Relaxed structures: P4/nmm SrHCl(001) on C2/m As2Te3(100)

5 cells of SrHCl(001) on 2 of As2Te3(100), with [100] along [010]; the film is strained by −1.5% and −1.8% in the plane and +2.1% along its normal. The learned potential PET-MAD placed the film on the substrate, for up to three pairs of terminations. DFT then relaxed up to 6 Å on each side of the interface, with the rest of the substrate held and the rest of the film rigid, and the same atoms of each slab alone.

The interface (32 As, 30 Cl, 30 H, 30 Sr and 48 Te atoms), relaxed in r2SCAN+rVV10:
170
Lattice="4.0217 0 0 0 20.045 0 0 0 64" pbc="T T F"
Te 2.009 5.13 6.926
Te 2.009 15.152 6.926
As 4.021 6.503 8.125
As 4.021 16.526 8.125
Te 4.013 1.828 8.339
Te 4.013 11.85 8.339
As 2.002 3.485 9.465
As 2.002 13.507 9.465
Te 2.004 8.779 9.773
Te 2.004 18.802 9.773
Te 4.019 5.363 10.49
Te 4.019 15.385 10.49
As 4.012 0.605 10.801
As 4.012 10.628 10.801
Te 2.004 2.265 11.92
Te 2.004 12.288 11.92
As 2.011 7.554 12.096
As 2.011 17.576 12.096
Te 0 8.959 13.303
Te 0 18.982 13.303
Te 0 4.615 14.294
Te 0 14.637 14.294
As 2.011 6.02 15.502
As 2.011 16.042 15.502
Te 2.011 1.298 15.677
Te 2.011 11.32 15.677
As 0 2.949 16.786
As 0 12.971 16.786
Te 0 8.182 17.056
Te 0 18.204 17.056
Te 2.011 4.8 17.844
Te 2.011 14.823 17.844
As 2.011 0.011 18.114
As 2.011 10.034 18.114
Te 0 1.662 19.223
Te 0 11.685 19.223
As 0 6.962 19.398
As 0 16.985 19.398
Te 2.011 8.367 20.606
Te 2.011 18.39 20.606
Te 2.011 4.023 21.597
Te 2.011 14.046 21.597
As 0 5.428 22.804
As 0 15.45 22.804
Te 0 0.706 22.98
Te 0 10.728 22.98
As 2.011 2.357 24.089
As 2.011 12.379 24.089
Te 2.011 7.59 24.359
Te 2.011 17.612 24.359
Te 0 4.208 25.147
Te 0 14.231 25.147
As 0 9.442 25.416
As 0 19.464 25.416
Te 2.011 1.07 26.526
Te 2.011 11.093 26.526
As 2.011 6.37 26.701
As 2.011 16.393 26.701
Te 0 7.775 27.908
Te 0 17.798 27.908
Te 0 3.431 28.9
Te 0 13.454 28.9
As 2.01 4.809 30.139
As 2.01 14.856 30.107
Te 2.008 10.178 30.198
Te 2.009 0.105 30.323
As 4.019 11.806 31.34
As 4.02 1.769 31.451
Te 4.018 7.05 31.717
Te 4.019 17.012 31.654
Te 2.008 13.587 32.415
Te 2.009 3.6 32.478
As 2.007 8.96 32.657
As 2.007 18.869 32.709
Te 4.018 10.572 33.813
Te 4.019 0.469 33.855
As 4.017 15.745 33.964
As 4.016 6.015 34.121
Te 2.005 7.505 35.173
Te 2.005 17.076 35.197
Cl 4.005 9.984 37.733
Cl 4.005 14.011 37.679
Cl 4.005 2.014 37.757
Cl 4.007 5.918 37.869
Cl 4.008 18.132 37.878
Sr 1.995 16.027 38.841
Sr 1.995 0.033 38.946
Sr 1.994 7.985 38.898
Sr 1.994 12.012 38.851
Sr 1.995 3.971 38.956
H 1.994 6.001 40.343
H 4.005 8.008 40.312
H 1.994 10.014 40.296
H 4.005 12.017 40.281
H 1.994 14.018 40.278
H 4.005 16.013 40.277
H 1.995 18.023 40.319
H 4.005 0.016 40.353
H 1.994 1.996 40.361
H 4.005 3.978 40.363
Sr 4.005 10.014 41.734
Sr 4.005 14.021 41.724
Sr 4.005 18.022 41.73
Sr 4.005 1.993 41.79
Sr 4.005 6.003 41.753
Cl 1.994 3.997 42.798
Cl 1.994 8.006 42.798
Cl 1.994 12.015 42.798
Cl 1.994 16.024 42.798
Cl 1.994 20.033 42.798
Cl 4.005 1.993 44.879
Cl 4.005 6.002 44.879
Cl 4.005 10.011 44.879
Cl 4.005 14.02 44.879
Cl 4.005 18.029 44.879
Sr 1.994 3.998 45.944
Sr 1.994 8.007 45.944
Sr 1.994 12.015 45.944
Sr 1.994 16.024 45.944
Sr 1.994 20.033 45.944
H 1.994 1.993 47.382
H 4.005 3.997 47.381
H 1.994 6.002 47.382
H 4.005 8.006 47.381
H 1.994 10.011 47.382
H 4.005 12.015 47.381
H 1.994 14.02 47.382
H 4.005 16.024 47.381
H 1.994 18.029 47.382
H 4.005 20.033 47.381
Sr 4.005 1.993 48.818
Sr 4.005 6.002 48.818
Sr 4.005 10.011 48.818
Sr 4.005 14.02 48.818
Sr 4.005 18.029 48.818
Cl 1.994 3.997 49.883
Cl 1.994 8.006 49.883
Cl 1.994 12.015 49.883
Cl 1.994 16.024 49.883
Cl 1.994 20.033 49.883
Cl 4.005 1.993 51.964
Cl 4.005 6.002 51.964
Cl 4.005 10.011 51.964
Cl 4.005 14.02 51.964
Cl 4.005 18.029 51.964
Sr 1.989 3.999 53.046
Sr 1.989 8.008 53.046
Sr 1.989 12.017 53.046
Sr 1.989 16.026 53.046
Sr 1.989 20.035 53.046
H 1.991 1.993 54.473
H 4.006 3.998 54.471
H 1.991 6.002 54.473
H 4.006 8.007 54.471
H 1.991 10.011 54.473
H 4.006 12.016 54.471
H 1.991 14.02 54.473
H 4.006 16.025 54.471
H 1.991 18.029 54.473
H 4.006 20.034 54.471
Sr 4.009 1.994 55.9
Sr 4.009 6.003 55.9
Sr 4.009 10.012 55.9
Sr 4.009 14.02 55.9
Sr 4.009 18.029 55.9
Cl 1.998 4 57.053
Cl 1.998 8.009 57.053
Cl 1.998 12.018 57.053
Cl 1.998 16.027 57.053
Cl 1.998 20.036 57.053

The strained slab of P4/nmm SrHCl(001) alone (30 Cl, 30 H and 30 Sr atoms), relaxed in r2SCAN+rVV10:
90
Lattice="4.0217 0 0 0 20.045 0 0 0 33.6" pbc="T T F"
Cl 3.999 2.004 7.128
Cl 3.999 6.013 7.128
Cl 3.999 10.022 7.128
Cl 3.999 14.031 7.128
Cl 3.999 18.04 7.128
Sr 1.988 -0.001 8.279
Sr 1.988 4.008 8.279
Sr 1.988 8.017 8.279
Sr 1.988 12.026 8.279
Sr 1.988 16.035 8.279
H 1.987 2.001 9.709
H 3.997 4.006 9.707
H 1.987 6.01 9.709
H 3.997 8.015 9.707
H 1.987 10.019 9.709
H 3.997 12.024 9.707
H 1.987 14.028 9.709
H 3.997 16.033 9.707
H 1.987 18.037 9.709
H 3.997 20.042 9.707
Sr 3.999 2.002 11.136
Sr 3.999 6.011 11.136
Sr 3.999 10.02 11.136
Sr 3.999 14.029 11.136
Sr 3.999 18.038 11.136
Cl 1.986 4.004 12.218
Cl 1.986 8.013 12.218
Cl 1.986 12.022 12.218
Cl 1.986 16.031 12.218
Cl 1.986 20.04 12.218
Cl 3.997 2 14.299
Cl 3.997 6.009 14.299
Cl 3.997 10.018 14.299
Cl 3.997 14.027 14.299
Cl 3.997 18.036 14.299
Sr 1.986 4.005 15.364
Sr 1.986 8.014 15.364
Sr 1.986 12.023 15.364
Sr 1.986 16.031 15.364
Sr 1.986 20.04 15.364
H 1.986 2 16.802
H 3.997 4.004 16.801
H 1.986 6.009 16.802
H 3.997 8.013 16.801
H 1.986 10.018 16.802
H 3.997 12.022 16.801
H 1.986 14.027 16.802
H 3.997 16.031 16.801
H 1.986 18.036 16.802
H 3.997 20.04 16.801
Sr 3.997 2 18.238
Sr 3.997 6.009 18.238
Sr 3.997 10.018 18.238
Sr 3.997 14.027 18.238
Sr 3.997 18.036 18.238
Cl 1.986 4.004 19.302
Cl 1.986 8.013 19.302
Cl 1.986 12.022 19.302
Cl 1.986 16.031 19.302
Cl 1.986 20.04 19.302
Cl 3.997 2 21.384
Cl 3.997 6.009 21.384
Cl 3.997 10.018 21.384
Cl 3.997 14.027 21.384
Cl 3.997 18.036 21.384
Sr 1.982 4.006 22.466
Sr 1.982 8.015 22.466
Sr 1.982 12.024 22.466
Sr 1.982 16.033 22.466
Sr 1.982 20.042 22.466
H 1.983 2 23.893
H 3.999 4.005 23.891
H 1.983 6.009 23.893
H 3.999 8.014 23.891
H 1.983 10.018 23.893
H 3.999 12.023 23.891
H 1.983 14.027 23.893
H 3.999 16.032 23.891
H 1.983 18.036 23.893
H 3.999 20.041 23.891
Sr 4.001 2.001 25.32
Sr 4.001 6.01 25.32
Sr 4.001 10.019 25.32
Sr 4.001 14.027 25.32
Sr 4.001 18.037 25.32
Cl 1.99 -0.002 26.473
Cl 1.99 4.007 26.473
Cl 1.99 8.016 26.473
Cl 1.99 12.025 26.473
Cl 1.99 16.034 26.473
